Relaxed crystal structures

KCu2P4 (I4/mmm), relaxed in r2SCAN:
{"group": "I4/mmm", "cell": {"a": 6.613, "c": 5.939}, "sites": [["K", "2a", 0, 0, 0], ["Cu", "4d", 0, 0.5, 0.25], ["P", "8j", 0.2644, 0.5, 0]]}

KPt4Cu (P-6m2), relaxed in r2SCAN:
{"group": "P-6m2", "cell": {"a": 5.444, "c": 4.208}, "sites": [["K", "1a", 0, 0, 0], ["Cu", "1c", "1/3", "2/3", 0], ["Pt", "1e", "2/3", "1/3", 0], ["Pt", "3k", 0.4966, 0.5034, 0.5]]}

KNaPt3Cu (R3m), relaxed in r2SCAN:
{"group": "R3m", "cell": {"a": 5.404, "c": 12.798}, "sites": [["Cu", "3a", 0, 0, 0], ["K", "3a", 0, 0, 0.3767], ["Na", "3a", 0, 0, 0.6238], ["Pt", "9b", 0.4997, 0.5003, 0.5005]]}

KPt3Cu2 (P6/mmm), relaxed in r2SCAN:
{"group": "P6/mmm", "cell": {"a": 5.423, "c": 4.076}, "sites": [["K", "1a", 0, 0, 0], ["Cu", "2c", "1/3", "2/3", 0], ["Pt", "3g", 0.5, 0, 0.5]]}

KPt3CuAg (P6/mmm), relaxed in r2SCAN:
{"group": "P6/mmm", "cell": {"a": 5.418, "c": 8.668}, "sites": [["K", "1a", 0, 0, 0], ["K", "1b", 0, 0, 0.5], ["Cu", "2c", "1/3", "2/3", 0], ["Ag", "2d", "1/3", "2/3", 0.5], ["Pt", "6i", 0.5, 0, 0.2346]]}

KNaPt5Cu2 (R-3m), relaxed in r2SCAN:
{"group": "R-3m", "cell": {"a": 5.382, "c": 37.431}, "sites": [["K", "6c", 0, 0, 0.0535], ["Na", "6c", 0, 0, 0.1499], ["Pt", "3b", 0, 0, 0.5], ["Cu", "6c", 0, 0, 0.2783], ["Cu", "6c", 0, 0, 0.3883], ["Pt", "9e", 0.5, 0, 0], ["Pt", "18h", 0.5023, 0.4977, 0.1103]]}

CsKCu4S4 (Cmmm), relaxed in r2SCAN:
{"group": "Cmmm", "cell": {"a": 5.454, "b": 13.82, "c": 5.448}, "sites": [["K", "2a", 0, 0, 0], ["Cs", "2c", 0.5, 0, 0.5], ["S", "4i", 0, 0.3456, 0], ["S", "4j", 0, 0.1536, 0.5], ["Cu", "8m", 0.25, 0.25, 0.2503]]}

K2LiCu3S4 (C222), relaxed in r2SCAN:
{"group": "C222", "cell": {"a": 5.46, "b": 12.956, "c": 5.461}, "sites": [["Li", "2a", 0, 0, 0], ["Cu", "2b", 0, 0.5, 0], ["Cu", "2c", 0.5, 0, 0.5], ["Cu", "2d", 0, 0, 0.5], ["K", "4k", 0.25, 0.25, 0.2529], ["S", "8l", 0.2548, 0.8981, 0.2547]]}
